Relaxed point defects in Cu2SiBeTe4 (I-4)

Each is one defect in a periodic cell, named by the atoms that it adds and removes. Nearby atoms may have rearranged, and its site needn't be the most stable one. Unless it was free, the lattice is the bulk crystal's, which may come from another functional.

Te in place of one Si atom (Be6Cu12Si5Te25, charge +1, atomic moments summing to 0.7 μB), relaxed in r2SCAN+rVV10:
48
Lattice="2.932 -8.796 -5.7439 2.932 8.796 -5.7439 8.796 -2.932 5.7439" pbc="T T T"
Cu 5.843 -2.985 -8.706
Te 7.547 -1.604 -7.499
Te 4.194 1.593 -7.449
Te 4.364 -4.43 -7.229
Cu 8.79 -2.938 -5.776
Te 5.847 -0.045 -5.755
Si 11.695 -0.011 -5.776
Si 5.865 5.845 -5.751
Si 5.87 -5.851 -5.75
Cu 14.636 -2.918 -5.706
Te 4.46 -7.362 -4.267
Te 13.117 -4.354 -4.254
Te 7.282 -4.336 -4.265
Te 10.24 -1.481 -4.29
Te 4.457 4.309 -4.29
Te 7.434 1.672 -4.067
Te 4.24 -1.699 -3.996
Be 5.933 -8.79 -2.964
Cu 2.948 -5.824 -2.944
Cu 8.793 -5.833 -2.876
Be 11.65 -2.934 -2.941
Be 11.719 2.933 -2.864
Be 5.87 -3.002 -2.801
Cu 2.877 0.023 -2.788
Cu 8.813 0.006 -2.819
Be 5.864 2.985 -2.81
Te 10.31 -10.208 -1.484
Te 7.282 -7.367 -1.51
Te 10.324 -4.357 -1.477
Te 7.304 -1.532 -1.476
Te 4.45 1.529 -1.477
Te 10.311 1.519 -1.454
Te 7.331 4.379 -1.467
Te 4.432 -4.423 -1.444
Te 1.381 -1.52 -1.435
Cu 5.929 -5.861 0.039
Cu 11.712 -5.901 0.024
Si 8.829 -2.928 0.003
Cu 5.9 0.016 -0.02
Cu 11.699 -0.02 -0.002
Si 8.789 2.924 0.009
Te 4.401 -1.444 1.433
Te 10.156 -7.297 1.466
Te 7.408 -4.405 1.503
Te 10.219 -1.421 1.511
Te 7.368 1.44 1.501
Cu 5.885 -2.912 2.867
Be 8.795 0.018 2.876

Cu in place of one Te atom (Be6Cu13Si6Te23, charge +1), relaxed in r2SCAN+rVV10:
48
Lattice="2.932 -8.796 -5.7439 2.932 8.796 -5.7439 8.796 -2.932 5.7439" pbc="T T T"
Cu 5.901 -2.951 -8.575
Be 8.796 0.009 -8.574
Cu 5.842 2.973 -8.571
Te 4.411 1.412 -7.252
Te 4.392 -4.454 -7.193
Te 7.375 -1.385 -7.236
Cu 2.962 -2.906 -5.769
Cu 8.801 -2.937 -5.742
Si 5.899 0.021 -5.705
Cu 2.988 2.935 -5.738
Si 5.898 5.853 -5.717
Si 5.698 -6.008 -5.583
Te 7.236 -4.38 -4.286
Te 10.329 -1.493 -4.265
Cu 4.416 -7.359 -4.199
Te 13.194 -4.354 -4.179
Te 4.46 -1.485 -4.249
Te 7.298 1.533 -4.213
Te 4.477 4.359 -4.229
Cu 8.805 -5.821 -2.906
Be 5.91 -2.912 -2.888
Be 11.735 -2.928 -2.863
Cu 2.987 0.024 -2.853
Cu 8.839 0.021 -2.87
Be 5.864 2.94 -2.804
Te 10.362 -10.171 -1.456
Te 7.298 -7.333 -1.515
Te 4.497 -4.353 -1.5
Te 10.312 -4.339 -1.491
Te 7.313 -1.475 -1.487
Te 10.354 1.526 -1.482
Te 7.33 4.387 -1.477
Te 1.488 -1.458 -1.425
Te 4.403 1.543 -1.404
Si 8.801 -8.768 -0.001
Cu 5.9 -5.857 0.033
Si 8.821 -2.896 -0.009
Cu 5.891 0.028 -0.001
Si 8.85 2.957 -0.006
Cu 11.679 5.834 0.004
Te 10.265 -7.264 1.474
Te 7.411 -4.401 1.5
Te 4.339 -1.36 1.498
Te 10.26 -1.415 1.494
Te 7.418 1.468 1.486
Be 8.839 -5.808 2.915
Cu 5.894 -2.872 2.884
Be 8.852 0.043 2.865

Cu in place of one Te atom (Be6Cu13Si6Te23, charge -1), loosely relaxed in r2SCAN+rVV10:
48
Lattice="2.932 -8.796 -5.7439 2.932 8.796 -5.7439 8.796 -2.932 5.7439" pbc="T T T"
Cu 5.88 -2.869 -8.692
Cu 5.995 2.652 -8.654
Be 8.461 0.039 -8.563
Te 4.359 -4.355 -7.345
Te 4.355 1.366 -7.204
Te 7.343 -1.502 -7.14
Si 5.668 -5.971 -5.805
Cu 2.938 -2.965 -5.739
Cu 8.818 -2.99 -5.686
Si 5.847 -0.05 -5.708
Cu 2.957 2.931 -5.734
Cu 3.05 -8.651 -5.627
Cu 4.707 -7.343 -4.284
Te 7.21 -4.431 -4.329
Te 13.166 -4.277 -4.285
Te 7.294 1.494 -4.267
Te 4.479 4.389 -4.274
Te 4.421 -1.529 -4.223
Te 10.314 -1.512 -4.234
Cu 8.724 -5.877 -2.901
Be 5.888 -2.991 -2.917
Cu 2.952 0.038 -2.883
Cu 8.789 -0.01 -2.852
Be 5.899 2.95 -2.896
Be 11.704 -2.967 -2.847
Te 4.441 -4.417 -1.551
Te 7.225 -7.433 -1.544
Te 10.263 -4.403 -1.486
Te 7.251 -1.527 -1.479
Te 10.329 1.521 -1.495
Te 4.463 1.581 -1.545
Te 7.331 4.396 -1.51
Te 10.374 -10.168 -1.444
Te 1.463 -1.434 -1.416
Si 8.787 -8.78 0
Cu 5.891 -5.878 -0.01
Si 2.987 -2.928 -0.021
Si 8.794 -2.927 -0.015
Cu 5.812 0.016 -0.023
Si 8.825 2.968 -0.01
Te 7.353 1.458 1.446
Te 10.317 -7.398 1.529
Te 7.388 -4.428 1.5
Te 10.197 -1.407 1.486
Te 4.24 -1.313 1.521
Be 8.785 0.08 2.848
Be 8.87 -5.843 2.902
Cu 5.88 -2.824 2.855

Cu in place of one Te atom (Be6Cu13Si6Te23, charge -3), loosely relaxed in r2SCAN+rVV10:
48
Lattice="2.932 -8.796 -5.7439 2.932 8.796 -5.7439 8.796 -2.932 5.7439" pbc="T T T"
Be 8.15 -0.064 -9.006
Cu 5.835 -2.912 -8.653
Cu 5.633 2.656 -8.746
Te 4.4 -4.414 -7.235
Te 7.33 -1.448 -7.204
Te 4.263 1.341 -7.133
Cu 9.026 -2.797 -5.857
Cu 2.96 -2.943 -5.712
Si 5.841 -0.05 -5.693
Cu 2.918 2.975 -5.672
Si 5.853 -5.869 -5.611
Cu 3.546 -8.407 -4.917
Te 7.533 -4.239 -4.463
Te 13.171 -4.262 -4.27
Te 10.381 -1.402 -4.255
Te 7.288 1.516 -4.264
Te 4.493 4.423 -4.288
Te 4.454 -1.555 -4.151
Cu 4.894 -6.785 -3.8
Be 6.006 -3.108 -3.001
Cu 8.715 -5.882 -2.904
Be 11.674 -2.968 -2.866
Be 5.853 2.96 -2.899
Cu 2.933 -0.006 -2.773
Cu 8.763 -0.016 -2.831
Te 4.685 -4.868 -1.957
Te 7.069 -7.437 -1.725
Te 10.268 -4.416 -1.479
Te 7.234 -1.571 -1.461
Te 10.302 1.535 -1.464
Te 4.471 1.584 -1.477
Te 7.399 4.354 -1.548
Te 1.332 -1.317 -1.259
Te 10.537 -10.271 -1.24
Si 3.07 -2.988 -0.247
Si 8.822 -8.676 -0.125
Cu 5.959 -5.924 -0.002
Si 8.806 -2.938 0.001
Cu 5.802 -0.016 0.039
Si 8.807 2.941 0.068
Te 7.328 -4.372 1.496
Te 4.185 -1.361 1.519
Te 10.224 -1.441 1.518
Te 7.372 1.38 1.539
Te 10.217 -7.221 1.572
Cu 5.931 -2.714 2.93
Be 8.808 -5.711 2.982
Be 8.821 -0.023 2.97

Cu in place of one Te atom (Be6Cu13Si6Te23, charge -2, atomic moments summing to 0.6 μB), loosely relaxed in r2SCAN+rVV10:
48
Lattice="2.932 -8.796 -5.7439 2.932 8.796 -5.7439 8.796 -2.932 5.7439" pbc="T T T"
Be 8.168 -0.083 -9.022
Cu 5.614 2.673 -8.761
Cu 5.844 -2.907 -8.648
Te 4.415 -4.416 -7.222
Te 7.345 -1.445 -7.206
Te 4.261 1.355 -7.143
Cu 9.005 -2.816 -5.85
Cu 2.981 -2.918 -5.726
Si 5.852 -0.03 -5.716
Cu 2.903 2.957 -5.67
Si 5.873 -5.831 -5.578
Cu 3.524 -8.468 -4.912
Te 7.53 -4.23 -4.403
Te 13.179 -4.277 -4.276
Te 10.357 -1.409 -4.259
Te 7.286 1.519 -4.268
Te 4.473 4.382 -4.259
Te 4.462 -1.517 -4.176
Cu 4.842 -6.796 -3.826
Be 5.991 -3.049 -2.99
Cu 8.748 -5.877 -2.877
Be 11.691 -2.956 -2.882
Be 5.855 2.938 -2.868
Cu 2.948 0.001 -2.768
Cu 8.767 0.002 -2.833
Te 4.581 -4.738 -1.927
Te 7.157 -7.462 -1.672
Te 10.288 -4.388 -1.483
Te 7.25 -1.549 -1.462
Te 10.313 1.53 -1.469
Te 7.39 4.354 -1.544
Te 4.46 1.579 -1.433
Te 10.47 -10.228 -1.286
Te 1.398 -1.403 -1.292
Si 8.795 -8.705 -0.091
Cu 5.905 -5.91 -0.064
Si 3.044 -3.035 -0.144
Si 8.809 -2.932 -0.002
Cu 5.832 -0.015 0.044
Si 8.815 2.942 0.048
Te 10.215 -7.237 1.499
Te 7.333 -4.4 1.466
Te 4.215 -1.376 1.513
Te 10.218 -1.449 1.536
Te 7.389 1.402 1.531
Cu 5.937 -2.764 2.905
Be 8.807 -5.747 2.951
Be 8.825 0 2.956

Cu in place of one Si atom (Be6Cu13Si5Te24, charge -3), relaxed in r2SCAN+rVV10:
48
Lattice="2.932 -8.796 -5.7439 2.932 8.796 -5.7439 8.796 -2.932 5.7439" pbc="T T T"
Cu 5.845 -0.008 -11.431
Cu 5.92 -2.925 -8.638
Be 8.794 -0.099 -8.613
Cu 5.785 2.922 -8.632
Te 7.37 -1.394 -7.266
Te 4.375 -4.43 -7.244
Te 4.352 1.383 -7.242
Si 5.869 -5.88 -5.756
Cu 8.748 -2.901 -5.784
Cu 5.866 -0.018 -5.752
Cu 2.971 2.889 -5.777
Si 5.874 5.819 -5.751
Cu 2.963 -2.912 -5.725
Si 11.684 0.005 -5.731
Cu 8.775 2.895 -5.675
Te 7.259 -4.344 -4.263
Te 10.239 -1.486 -4.271
Te 4.468 4.324 -4.264
Te 4.456 -7.363 -4.228
Te 13.113 -4.351 -4.2
Te 4.458 -1.506 -4.245
Te 7.251 1.478 -4.245
Cu 8.789 -5.841 -2.874
Be 5.759 -2.936 -2.89
Be 11.71 -2.814 -2.862
Cu 2.933 -0.046 -2.863
Cu 8.786 0.061 -2.853
Be 5.963 2.919 -2.905
Be 11.732 2.924 -2.858
Te 10.305 -10.207 -1.47
Te 7.274 -7.379 -1.502
Te 4.427 -4.417 -1.479
Te 10.317 -4.332 -1.492
Te 7.299 -1.535 -1.514
Te 4.449 1.521 -1.523
Te 7.283 4.379 -1.457
Te 1.41 -1.518 -1.44
Te 10.325 1.515 -1.447
Si 8.801 -2.93 0.001
Cu 5.89 0.007 -0.032
Si 8.817 2.966 -0.018
Te 10.195 -7.265 1.447
Te 4.386 -1.439 1.439
Te 7.386 -4.446 1.494
Te 10.229 -1.424 1.499
Te 7.387 1.446 1.477
Cu 5.873 -2.934 2.875
Be 8.809 0.005 2.87

Cu in place of one Si atom (Be6Cu13Si5Te24, charge -2, atomic moments summing to 0.8 μB), relaxed in r2SCAN+rVV10:
48
Lattice="2.932 -8.796 -5.7439 2.932 8.796 -5.7439 8.796 -2.932 5.7439" pbc="T T T"
Cu 5.849 -0.004 -11.436
Cu 5.903 -2.945 -8.656
Be 8.785 -0.07 -8.617
Cu 5.793 2.93 -8.644
Te 7.338 -1.394 -7.292
Te 4.384 1.379 -7.263
Te 4.37 -4.43 -7.24
Si 5.875 -5.875 -5.762
Cu 8.732 -2.879 -5.783
Cu 2.988 2.878 -5.775
Cu 2.956 -2.914 -5.726
Cu 5.872 -0.019 -5.728
Si 11.695 0.007 -5.739
Cu 8.779 2.904 -5.692
Si 5.873 5.829 -5.746
Te 7.258 -4.336 -4.264
Te 10.251 -1.482 -4.266
Te 4.476 4.317 -4.26
Te 4.455 -7.352 -4.243
Te 13.119 -4.359 -4.219
Te 4.451 -1.512 -4.247
Te 7.263 1.5 -4.247
Cu 8.787 -5.838 -2.884
Be 5.761 -2.936 -2.874
Be 11.716 -2.849 -2.857
Cu 2.93 -0.05 -2.856
Cu 8.787 0.053 -2.852
Be 5.959 2.922 -2.873
Be 11.732 2.925 -2.853
Te 10.309 -10.211 -1.471
Te 7.277 -7.371 -1.502
Te 4.423 -4.41 -1.478
Te 10.312 -4.341 -1.491
Te 7.295 -1.533 -1.511
Te 4.451 1.514 -1.518
Te 10.325 1.504 -1.452
Te 7.285 4.395 -1.452
Te 1.408 -1.518 -1.439
Si 8.801 -2.931 0.003
Cu 5.885 -0.001 -0.023
Si 8.804 2.953 -0.006
Te 10.196 -7.264 1.451
Te 7.385 -4.445 1.492
Te 4.376 -1.435 1.456
Te 10.233 -1.431 1.497
Te 7.381 1.437 1.483
Cu 5.875 -2.932 2.871
Be 8.811 0.003 2.875

Be in place of one Te atom (Be7Cu12Si6Te23, charge +2), loosely relaxed in r2SCAN+rVV10:
48
Lattice="2.932 -8.796 -5.7439 2.932 8.796 -5.7439 8.796 -2.932 5.7439" pbc="T T T"
Cu 5.85 0.046 -11.423
Cu 5.897 2.826 -8.67
Cu 5.876 -2.954 -8.62
Be 8.712 -0.045 -8.557
Te 4.349 -4.43 -7.254
Te 4.393 1.386 -7.261
Te 7.346 -1.457 -7.204
Cu 2.967 2.911 -5.777
Si 5.693 -5.966 -5.679
Cu 8.806 -2.967 -5.728
Si 5.878 -0.01 -5.707
Cu 8.811 2.916 -5.735
Si 5.882 5.839 -5.733
Be 4.402 -7.331 -4.293
Te 7.212 -4.388 -4.302
Te 4.424 -1.502 -4.253
Te 10.313 -1.496 -4.264
Te 4.45 4.335 -4.254
Te 13.176 -4.357 -4.21
Te 7.284 1.515 -4.235
Cu 8.758 -5.843 -2.924
Be 11.72 -2.953 -2.869
Be 5.884 -2.934 -2.899
Cu 2.957 0.024 -2.875
Cu 8.81 0.009 -2.881
Be 5.863 2.928 -2.834
Te 10.364 -10.185 -1.478
Te 7.256 -7.371 -1.541
Te 4.463 -4.4 -1.533
Te 10.284 -4.372 -1.513
Te 7.282 -1.489 -1.499
Te 10.342 1.516 -1.509
Te 7.316 4.379 -1.496
Te 1.464 -1.434 -1.413
Te 4.394 1.535 -1.444
Si 8.792 -8.789 -0.016
Cu 11.734 -5.862 -0.03
Si 8.8 -2.918 -0.035
Cu 5.861 0.017 -0.016
Si 8.835 2.939 -0.028
Te 10.277 -7.312 1.472
Te 7.396 -4.423 1.476
Te 4.312 -1.358 1.491
Te 10.239 -1.436 1.461
Te 7.386 1.467 1.462
Be 8.835 0.036 2.82
Be 8.839 -5.812 2.91
Cu 5.888 -2.89 2.86

Be in place of one Te atom (Be7Cu12Si6Te23, charge -2), loosely relaxed in r2SCAN+rVV10:
48
Lattice="2.932 -8.796 -5.7439 2.932 8.796 -5.7439 8.796 -2.932 5.7439" pbc="T T T"
Cu 6.055 0.234 -11.054
Cu 6.617 1.536 -8.844
Cu 5.848 -2.941 -8.616
Be 8.457 0.251 -8.36
Te 4.421 1.38 -7.294
Te 4.397 -4.477 -7.183
Te 7.312 -1.456 -7.136
Cu 2.978 2.975 -5.81
Si 5.872 -6.06 -5.739
Cu 8.844 -2.928 -5.718
Si 5.785 -0.053 -5.675
Be 5.068 -7.757 -4.626
Te 4.47 4.458 -4.352
Te 7.331 -4.429 -4.348
Te 7.269 1.506 -4.281
Te 13.115 -4.341 -4.236
Te 4.388 -1.572 -4.177
Te 10.304 -1.484 -4.215
Be 5.882 3.027 -2.988
Be 5.827 -3.182 -2.923
Cu 8.766 -5.902 -2.849
Be 11.678 -2.964 -2.827
Cu 2.894 0.011 -2.846
Cu 8.71 -0.023 -2.838
Te 4.351 -4.767 -1.817
Te 4.524 1.587 -1.644
Te 7.317 4.449 -1.561
Te 7.172 -1.597 -1.505
Te 10.237 1.554 -1.493
Te 7.263 -7.365 -1.394
Te 10.274 -4.399 -1.434
Te 1.294 -1.372 -1.401
Te 10.385 -10.171 -1.332
Si 3.044 -2.901 -0.198
Cu 5.814 -5.778 -0.002
Si 8.758 -2.911 -0.012
Cu 5.824 0.046 -0.05
Si 8.749 2.978 0.007
Si 8.822 -8.702 0.1
Cu 11.686 -5.958 0.073
Te 10.23 -1.398 1.435
Te 7.22 -4.259 1.5
Te 4.027 -1.015 1.486
Te 7.358 1.415 1.486
Te 10.162 -7.249 1.682
Be 8.683 -5.716 2.883
Cu 5.779 -2.561 2.86
Be 8.826 0.015 2.905

Be in place of one Te atom (Be7Cu12Si6Te23, charge -4), loosely relaxed in r2SCAN+rVV10:
48
Lattice="2.932 -8.796 -5.7439 2.932 8.796 -5.7439 8.796 -2.932 5.7439" pbc="T T T"
Cu 5.779 2.297 -9.077
Be 8.255 -0.009 -9.035
Cu 5.773 -2.944 -8.62
Te 7.298 -1.411 -7.287
Te 4.372 -4.458 -7.163
Te 4.279 1.361 -7.218
Cu 8.994 -2.753 -5.919
Si 5.823 -0.03 -5.744
Cu 2.913 2.927 -5.689
Si 5.855 -5.883 -5.564
Cu 2.896 -2.985 -5.646
Cu 3.673 -8.242 -4.945
Te 7.494 -4.186 -4.51
Te 13.119 -4.309 -4.262
Te 7.282 1.547 -4.332
Te 4.449 -1.531 -4.193
Te 10.359 -1.428 -4.248
Te 4.431 4.389 -4.234
Be 4.972 -6.776 -3.826
Cu 8.693 -5.855 -3.011
Be 5.945 -3.125 -3.033
Be 11.615 -2.997 -2.855
Cu 8.716 -0.016 -2.874
Be 5.827 2.927 -2.895
Cu 2.903 -0.041 -2.766
Te 6.835 -7.351 -2.087
Te 4.453 -4.802 -2.111
Te 7.376 4.34 -1.552
Te 10.224 -4.474 -1.462
Te 7.2 -1.593 -1.484
Te 4.456 1.544 -1.467
Te 10.277 1.505 -1.466
Te 10.479 -10.223 -1.198
Te 1.404 -1.395 -1.192
Cu 5.857 -5.879 -0.208
Si 8.727 -8.529 -0.107
Si 3.155 -3.066 -0.105
Si 8.762 -2.971 -0.004
Cu 5.778 -0.063 0.049
Si 8.78 2.912 0.057
Te 7.313 -4.473 1.431
Te 10.193 -1.478 1.517
Te 7.367 1.352 1.529
Te 4.222 -1.393 1.608
Te 10.256 -7.319 1.689
Be 8.852 -5.775 3.001
Cu 6.003 -2.795 2.954
Be 8.797 -0.057 3.003

Be in place of one Te atom (Be7Cu12Si6Te23, charge +1, atomic moments summing to 0.7 μB), relaxed in r2SCAN+rVV10:
48
Lattice="2.932 -8.796 -5.7439 2.932 8.796 -5.7439 8.796 -2.932 5.7439" pbc="T T T"
Cu 5.902 0.104 -11.321
Cu 5.939 2.67 -8.746
Cu 5.879 -2.921 -8.646
Be 8.606 0.005 -8.59
Te 4.371 -4.41 -7.276
Te 7.339 -1.452 -7.191
Te 4.364 1.377 -7.229
Cu 2.945 -2.946 -5.755
Si 11.71 0.005 -5.752
Si 5.764 -5.928 -5.742
Cu 8.814 -2.953 -5.735
Si 5.857 -0.018 -5.704
Cu 2.955 2.922 -5.746
Be 4.51 -7.244 -4.431
Te 7.247 -4.382 -4.307
Te 10.304 -1.501 -4.251
Te 4.459 4.355 -4.259
Te 13.145 -4.347 -4.223
Te 4.428 -1.517 -4.234
Te 7.292 1.506 -4.249
Cu 8.761 -5.849 -2.908
Be 5.879 -2.964 -2.898
Be 11.699 -2.956 -2.851
Cu 2.951 0.021 -2.873
Cu 8.794 -0.002 -2.86
Be 5.882 2.94 -2.866
Te 4.429 -4.433 -1.57
Te 7.251 -7.385 -1.55
Te 10.279 -4.383 -1.486
Te 7.267 -1.514 -1.483
Te 4.44 1.543 -1.494
Te 10.332 1.515 -1.497
Te 7.321 4.381 -1.498
Te 10.373 -10.191 -1.441
Te 1.453 -1.416 -1.386
Cu 5.877 -5.871 -0.009
Si 2.957 -2.959 -0.01
Si 8.792 -2.928 -0.014
Cu 5.851 0.017 -0.01
Si 8.82 2.939 -0.015
Te 10.292 -7.354 1.488
Te 7.387 -4.433 1.49
Te 10.222 -1.43 1.48
Te 4.279 -1.341 1.495
Te 7.376 1.453 1.472
Be 8.822 0.039 2.848
Be 8.846 -5.819 2.926
Cu 5.884 -2.866 2.868

Be in place of one Te atom (Be7Cu12Si6Te23, charge -1, atomic moments summing to 0.5 μB), loosely relaxed in r2SCAN+rVV10:
48
Lattice="2.932 -8.796 -5.7439 2.932 8.796 -5.7439 8.796 -2.932 5.7439" pbc="T T T"
Cu 6.424 0.464 -8.858
Cu 5.831 -2.846 -8.617
Be 8.603 0.092 -8.599
Te 4.475 1.417 -7.311
Te 4.369 -4.397 -7.227
Te 7.349 -1.449 -7.116
Cu 2.975 2.991 -5.781
Si 5.777 -5.938 -5.708
Cu 8.85 -2.987 -5.659
Si 5.801 -0.013 -5.677
Cu 3.029 -8.626 -5.524
Be 4.739 -7.492 -4.594
Te 7.229 -4.35 -4.268
Te 13.084 -4.312 -4.273
Te 7.262 1.54 -4.264
Te 4.44 4.455 -4.275
Te 4.387 -1.495 -4.19
Te 10.31 -1.461 -4.243
Cu 8.744 -5.842 -2.876
Cu 8.786 0.046 -2.878
Cu 2.92 0.078 -2.85
Be 5.858 3 -2.91
Be 5.834 -2.946 -2.841
Be 11.682 -2.918 -2.827
Te 4.321 -4.355 -1.564
Te 7.216 -7.354 -1.509
Te 10.271 -4.358 -1.459
Te 7.27 -1.479 -1.496
Te 4.462 1.607 -1.516
Te 10.302 1.57 -1.509
Te 7.305 4.403 -1.516
Te 10.339 -10.147 -1.409
Te 1.388 -1.379 -1.413
Si 8.791 -8.686 0.034
Cu 5.805 -5.789 -0.038
Si 2.957 -2.866 -0.04
Si 8.78 -2.891 -0.01
Cu 5.838 0.035 -0.021
Si 8.758 2.936 -0.007
Cu 11.697 -5.888 0.05
Te 7.333 -4.363 1.483
Te 10.227 -1.372 1.453
Te 4.258 -1.293 1.509
Te 7.34 1.444 1.497
Te 10.252 -7.332 1.604
Be 8.815 -5.779 2.855
Cu 5.865 -2.792 2.882
Be 8.809 0.055 2.889

Be in place of one Te atom (Be7Cu12Si6Te23, charge -3, atomic moments summing to 0.6 μB), loosely relaxed in r2SCAN+rVV10:
48
Lattice="2.932 -8.796 -5.7439 2.932 8.796 -5.7439 8.796 -2.932 5.7439" pbc="T T T"
Be 8.247 -0.013 -9.001
Cu 5.801 2.345 -9.024
Cu 5.793 -2.951 -8.647
Te 7.296 -1.426 -7.28
Te 4.382 -4.458 -7.2
Te 4.283 1.345 -7.22
Cu 8.98 -2.767 -5.906
Cu 2.911 -2.985 -5.684
Si 5.816 -0.047 -5.734
Cu 2.923 2.92 -5.707
Si 5.867 -5.862 -5.597
Cu 3.673 -8.221 -4.915
Te 7.476 -4.182 -4.488
Te 13.117 -4.321 -4.27
Te 10.366 -1.431 -4.271
Te 7.271 1.501 -4.286
Te 4.458 4.383 -4.278
Te 4.427 -1.543 -4.192
Be 4.98 -6.753 -3.83
Cu 8.688 -5.854 -3.005
Be 5.931 -3.105 -3.002
Be 11.626 -3.005 -2.866
Cu 8.751 -0.036 -2.852
Be 5.837 2.929 -2.892
Cu 2.898 -0.028 -2.785
Te 6.831 -7.312 -2.014
Te 4.458 -4.767 -1.973
Te 10.227 -4.47 -1.477
Te 7.211 -1.591 -1.479
Te 4.441 1.548 -1.466
Te 10.286 1.506 -1.465
Te 7.37 4.341 -1.546
Te 10.515 -10.266 -1.214
Te 1.363 -1.353 -1.219
Si 3.066 -3.014 -0.158
Si 8.76 -8.608 -0.148
Cu 5.83 -5.892 -0.107
Si 8.772 -2.976 -0.012
Cu 5.793 -0.052 0.038
Si 8.777 2.907 0.053
Te 7.324 -4.465 1.449
Te 10.196 -1.469 1.497
Te 7.359 1.357 1.532
Te 10.249 -7.325 1.624
Te 4.223 -1.406 1.563
Cu 5.996 -2.802 2.945
Be 8.832 -5.78 2.978
Be 8.803 -0.063 2.98

Be in place of one Si atom (Be7Cu12Si5Te24, charge -2), relaxed in r2SCAN+rVV10:
48
Lattice="2.932 -8.796 -5.7439 2.932 8.796 -5.7439 8.796 -2.932 5.7439" pbc="T T T"
Cu 5.86 -0.02 -11.456
Cu 5.92 -2.915 -8.596
Be 8.758 -0.068 -8.581
Cu 5.828 2.905 -8.588
Te 4.369 -4.438 -7.236
Te 7.322 -1.355 -7.171
Te 4.406 1.356 -7.166
Si 5.868 -5.877 -5.754
Cu 8.774 -2.902 -5.764
Be 5.864 -0.004 -5.756
Cu 2.955 2.907 -5.769
Si 5.866 5.845 -5.752
Cu 2.962 -2.91 -5.719
Si 11.709 0.011 -5.732
Cu 8.768 2.898 -5.708
Te 7.267 -4.351 -4.26
Te 4.515 -1.454 -4.321
Te 10.295 -1.498 -4.252
Te 7.208 1.446 -4.313
Te 4.452 4.35 -4.26
Te 4.45 -7.365 -4.239
Te 13.135 -4.364 -4.212
Cu 8.79 -5.85 -2.875
Be 5.793 -2.906 -2.915
Cu 2.951 -0.036 -2.916
Cu 8.775 0.039 -2.898
Be 5.918 2.896 -2.923
Be 11.729 2.924 -2.869
Cu 8.791 5.862 -2.871
Be 11.752 -2.855 -2.83
Te 10.3 -10.217 -1.471
Te 7.281 -7.381 -1.497
Te 4.438 -4.366 -1.488
Te 10.309 -4.341 -1.487
Te 1.428 -1.51 -1.482
Te 7.293 -1.524 -1.512
Te 4.435 1.507 -1.517
Te 10.3 1.512 -1.478
Te 7.273 4.355 -1.48
Si 8.789 -2.934 -0.005
Cu 5.873 -0.001 -0.016
Si 8.803 2.953 -0.011
Te 10.222 -7.286 1.483
Te 7.37 -4.446 1.488
Te 4.352 -1.424 1.475
Te 10.209 -1.425 1.489
Te 7.38 1.435 1.484
Be 8.799 -0.002 2.876

Be in place of one Si atom (Be7Cu12Si5Te24, charge -1, atomic moments summing to 0.8 μB), relaxed in r2SCAN+rVV10:
48
Lattice="2.932 -8.796 -5.7439 2.932 8.796 -5.7439 8.796 -2.932 5.7439" pbc="T T T"
Cu 5.86 -0.018 -11.464
Cu 5.921 -2.919 -8.6
Be 8.76 -0.058 -8.571
Cu 5.818 2.905 -8.595
Te 4.369 -4.433 -7.24
Te 7.31 -1.355 -7.183
Te 4.416 1.358 -7.173
Si 5.865 -5.88 -5.751
Cu 8.765 -2.904 -5.768
Cu 2.953 2.908 -5.773
Cu 2.956 -2.911 -5.726
Be 5.864 -0.008 -5.717
Si 11.716 0.009 -5.736
Cu 8.765 2.897 -5.711
Si 5.866 5.851 -5.744
Te 7.267 -4.344 -4.265
Te 4.509 -1.464 -4.323
Te 10.291 -1.498 -4.263
Te 7.213 1.456 -4.311
Te 4.455 4.34 -4.263
Te 4.442 -7.366 -4.243
Te 13.144 -4.362 -4.218
Cu 8.789 -5.849 -2.883
Be 5.79 -2.91 -2.892
Cu 2.951 -0.041 -2.914
Cu 8.776 0.034 -2.901
Be 5.918 2.899 -2.895
Be 11.73 2.926 -2.857
Be 11.752 -2.865 -2.818
Te 10.304 -10.221 -1.48
Te 7.284 -7.369 -1.498
Te 4.431 -4.371 -1.487
Te 10.305 -4.345 -1.496
Te 1.431 -1.505 -1.484
Te 7.294 -1.518 -1.514
Te 4.436 1.503 -1.517
Te 10.297 1.507 -1.489
Te 7.279 4.365 -1.482
Si 8.788 -2.936 -0.003
Cu 5.874 -0.001 -0.016
Si 8.803 2.951 -0.002
Te 10.223 -7.281 1.48
Te 7.371 -4.448 1.484
Te 4.354 -1.418 1.479
Te 10.219 -1.429 1.483
Te 7.381 1.434 1.482
Cu 5.862 -2.933 2.865
Be 8.803 -0.001 2.883

Si in place of one Te atom (Be6Cu12Si7Te23, charge -2), relaxed in r2SCAN+rVV10:
48
Lattice="2.932 -8.796 -5.7439 2.932 8.796 -5.7439 8.796 -2.932 5.7439" pbc="T T T"
Cu 5.851 -2.943 -8.593
Te 7.39 -1.405 -7.259
Te 4.386 1.444 -7.264
Te 4.383 -4.483 -7.185
Si 5.866 -0.012 -5.781
Cu 2.934 -2.955 -5.735
Cu 8.788 -2.928 -5.749
Cu 2.953 2.924 -5.744
Cu 3.086 -8.623 -5.586
Si 5.681 -6.058 -5.551
Te 7.256 -4.378 -4.313
Te 13.189 -4.334 -4.279
Te 4.455 -1.505 -4.261
Te 10.318 -1.499 -4.268
Te 7.274 1.509 -4.271
Te 4.461 4.382 -4.262
Si 4.449 -7.407 -4.184
Cu 3.047 -5.992 -3.09
Be 5.772 -8.705 -3.009
Cu 8.772 -5.843 -2.888
Be 5.873 -2.989 -2.898
Be 11.75 -2.931 -2.885
Cu 2.956 0.007 -2.864
Cu 8.793 0.002 -2.88
Be 5.847 2.919 -2.862
Te 4.394 -4.422 -1.567
Te 10.326 -10.215 -1.458
Te 7.247 -7.387 -1.54
Te 10.312 -4.354 -1.495
Te 1.417 -1.468 -1.45
Te 7.274 -1.523 -1.498
Te 4.419 1.549 -1.467
Te 10.3 1.522 -1.479
Te 7.305 4.354 -1.495
Si 8.79 -8.754 -0.03
Cu 5.862 -5.852 -0.025
Si 2.976 -2.922 -0.034
Si 8.803 -2.926 -0.02
Cu 5.852 0.011 -0.012
Si 8.794 2.944 0.026
Te 10.21 -7.292 1.522
Te 7.382 -4.429 1.476
Te 4.345 -1.409 1.5
Te 10.212 -1.426 1.492
Te 7.37 1.424 1.496
Be 8.813 -5.845 2.884
Cu 5.884 -2.906 2.867
Be 8.801 0.022 2.904
